Relaxed crystal structures

Ba2Ca3Si2N6 (C2/m), relaxed in r2SCAN:
{"group": "C2/m", "cell": {"a": 6.489, "b": 10.127, "c": 6.651, "beta": 103.97}, "sites": [["Ba", "4g", 0, 0.3112, 0], ["Ca", "2d", 0.5, 0, 0.5], ["Ca", "4h", 0, 0.1891, 0.5], ["Si", "4i", 0.1381, 0, 0.1652], ["N", "8j", 0.2558, 0.1422, 0.2963], ["N", "4i", 0.8553, 0, 0.1086]]}

Ba2Ca3Si2N6 (C2/m), relaxed in r2SCAN:
{"group": "C2/m", "cell": {"a": 6.47, "b": 10.139, "c": 13.223, "beta": 103.84}, "sites": [["Ba", "4g", 0, 0.1826, 0], ["Ba", "4h", 0, 0.1985, 0.5], ["Ca", "4i", 0.048, 0, 0.727], ["Ca", "8j", 0.0231, 0.3104, 0.7561], ["Si", "4i", 0.3565, 0, 0.4166], ["Si", "4i", 0.3642, 0, 0.9172], ["N", "4i", 0.3524, 0, 0.0535], ["N", "4i", 0.3587, 0, 0.557], ["N", "8j", 0.2335, 0.1412, 0.3522], ["N", "8j", 0.2493, 0.3584, 0.1496]]}

Ba2Ca3Si2N6 (C2/m), relaxed in r2SCAN:
{"group": "C2/m", "cell": {"a": 6.652, "b": 10.391, "c": 6.452, "beta": 102.91}, "sites": [["Ca", "4g", 0, 0.2748, 0], ["Ca", "2d", 0.5, 0, 0.5], ["Ba", "4h", 0, 0.1686, 0.5], ["Si", "4i", 0.1712, 0, 0.125], ["N", "8j", 0.2963, 0.1398, 0.24], ["N", "4i", 0.9031, 0, 0.1544]]}

Sr2Ca3Si2N6 (C2/m), relaxed in r2SCAN:
{"group": "C2/m", "cell": {"a": 6.336, "b": 9.954, "c": 6.369, "beta": 101.98}, "sites": [["Sr", "4g", 0, 0.3064, 0], ["Ca", "2d", 0.5, 0, 0.5], ["Ca", "4h", 0, 0.1826, 0.5], ["Si", "4i", 0.1465, 0, 0.156], ["N", "8j", 0.2656, 0.1456, 0.2818], ["N", "4i", 0.8586, 0, 0.1295]]}

Ba2Ca3Si2N6 (P-1), relaxed in r2SCAN:
{"group": "P-1", "cell": {"a": 6.029, "b": 8.055, "c": 9.384, "alpha": 77.05, "beta": 80.06, "gamma": 71.84}, "sites": [["Ba", "2i", 0.1913, 0.1043, 0.3959], ["Ba", "2i", 0.2674, 0.4087, 0.0859], ["Ca", "2i", 0.1902, 0.6032, 0.3952], ["Ca", "2i", 0.2778, 0.8994, 0.0851], ["Ca", "2i", 0.3252, 0.247, 0.6918], ["Si", "2i", 0.2566, 0.9039, 0.7578], ["Si", "2i", 0.2839, 0.5972, 0.7308], ["N", "2i", 0.0361, 0.0976, 0.6999], ["N", "2i", 0.0776, 0.5381, 0.6568], ["N", "2i", 0.1499, 0.7311, 0.8722], ["N", "2i", 0.3911, 0.7705, 0.6103], ["N", "2i", 0.4645, 0.9585, 0.8338], ["N", "2i", 0.4996, 0.4044, 0.7974]]}

Sr2Ca3Si2N6 (C2/c), relaxed in r2SCAN:
{"group": "C2/c", "cell": {"a": 9.822, "b": 6.263, "c": 12.942, "beta": 98.97}, "sites": [["Ca", "4e", 0, 0.1128, 0.25], ["Sr", "8f", 0.0624, 0.2393, 0.9929], ["Ca", "8f", 0.1537, 0.4327, 0.7151], ["Si", "8f", 0.2239, 0.358, 0.4205], ["N", "8f", 0.0607, 0.4371, 0.367], ["N", "8f", 0.1519, 0.0616, 0.6543], ["N", "8f", 0.2312, 0.072, 0.4439]]}
